Relaxed point defects in Ti3As2O11 (C2/c)

Each is one defect in a periodic cell, named by the atoms that it adds and removes. Nearby atoms may have rearranged, and its site needn't be the most stable one. Unless it was free, the lattice is the bulk crystal's, which may come from another functional.

One O vacancy (As16O87Ti24), relaxed in HSE06:
127
Lattice="0 -10.6096 0 -9.1924 15.9144 0.1266 -0.3914 0 -22.987" pbc="T T T"
Ti -9.562 10.709 -22.853
Ti -5.017 2.828 -22.822
Ti -4.995 7.971 -22.82
O -0.755 -1.427 -21.96
O -0.682 -6.776 -21.866
O -1.495 -4.108 -21.824
O -3.42 -2.07 -21.816
O -1.413 1.146 -21.83
O -5.311 1.184 -21.809
O -3.368 3.138 -21.832
O -5.332 6.515 -21.787
O -8.016 11.155 -21.794
O -5.978 3.893 -21.713
O -6.126 9.124 -21.712
As -1.828 -7.89 -21.402
As -1.881 -2.544 -21.407
As -6.687 5.463 -21.414
As -6.474 0.096 -21.335
O -1.781 -7.907 -19.702
O -1.789 -2.48 -19.712
O -6.487 0.161 -19.629
O -6.478 5.454 -19.647
Ti -1.799 -7.867 -17.888
Ti -1.804 -2.54 -17.897
Ti -6.408 5.41 -17.88
Ti -6.418 0.114 -17.825
O -2.019 -4.188 -17.24
O -3.109 -1.542 -17.186
O -4.866 0.721 -17.162
O -2.027 1.108 -17.194
O -6.625 3.749 -17.208
O -3.101 3.765 -17.214
O -4.848 6.029 -17.212
O -6.622 9.068 -17.179
O -7.706 6.419 -17.133
O -9.463 8.675 -17.08
O -7.711 11.716 -17.082
O -9.465 13.996 -17.094
Ti -3.326 -5.199 -16.532
Ti -3.327 0.097 -16.494
Ti -7.907 2.772 -16.449
Ti -7.904 8.049 -16.446
O -3.324 -5.184 -14.721
O -3.287 0.099 -14.689
O -7.854 2.832 -14.645
O -7.829 8.052 -14.64
As -3.269 -5.185 -13.016
As -3.25 0.117 -12.983
As -7.847 2.788 -12.942
As -7.837 8.074 -12.936
O -1.712 -4.736 -12.626
O -1.703 0.575 -12.574
O -3.632 3.865 -12.56
O -3.619 -1.439 -12.522
O -4.408 1.226 -12.534
O -6.302 3.228 -12.505
O -8.214 6.519 -12.476
O -4.409 6.536 -12.528
O -6.299 8.535 -12.493
O -9.008 9.184 -12.52
O -8.229 11.829 -12.535
O -9.003 14.497 -12.466
Ti -4.761 -2.533 -11.403
Ti -4.763 2.773 -11.422
Ti -9.355 5.43 -11.351
Ti -9.367 10.733 -11.409
O -0.519 -8.936 -10.363
O -1.313 -6.267 -10.394
O -0.521 -3.637 -10.406
O -3.223 -2.98 -10.301
O -5.126 -0.991 -10.269
O -1.3 -0.967 -10.34
O -5.904 1.679 -10.287
O -3.224 2.324 -10.322
O -5.113 4.314 -10.298
O -5.896 6.983 -10.271
O -7.829 10.271 -10.324
O -7.82 4.976 -10.244
As -1.675 -7.821 -9.926
As -1.666 -2.535 -9.915
As -6.298 0.119 -9.864
As -6.268 5.42 -9.839
O -1.633 -7.792 -8.216
O -1.603 -2.558 -8.205
O -6.359 10.738 -8.154
O -6.226 5.41 -8.13
Ti -1.606 -7.886 -6.418
Ti -1.592 -2.593 -6.403
Ti -6.249 0.057 -6.36
Ti -6.189 5.365 -6.331
O -4.668 -0.592 -5.831
O -2.916 1.686 -5.772
O -1.812 -6.279 -5.655
O -2.89 -3.623 -5.728
O -1.828 -0.968 -5.681
O -7.489 4.333 -5.657
O -4.651 4.735 -5.661
O -6.412 1.669 -5.59
O -6.419 6.99 -5.609
O -9.261 7.37 -5.64
O -7.509 9.631 -5.608
O -9.246 12.692 -5.601
Ti -3.173 0.053 -5.087
Ti -3.112 -5.242 -4.992
Ti -7.71 2.713 -4.931
Ti -7.737 7.991 -4.934
O -3.307 0.077 -3.286
O -3.089 -5.186 -3.191
O -7.707 2.788 -3.125
O -7.749 7.953 -3.121
As -3.322 0.13 -1.582
As -3.073 -5.185 -1.48
As -7.691 2.777 -1.42
As -7.669 8.032 -1.422
O -1.706 -0.343 -1.223
O -1.525 -5.644 -1.061
O -4.383 -1.004 -1.051
O -3.508 1.699 -1.133
O -3.429 -3.617 -1.047
O -6.155 2.359 -0.97
O -4.226 4.324 -1.023
O -8.096 4.35 -0.99
O -6.153 7.546 -0.974
O -8.059 9.599 -1.028
O -8.847 12.269 -0.986
O -8.799 6.919 -0.878
Ti -0.286 0.035 -0.21
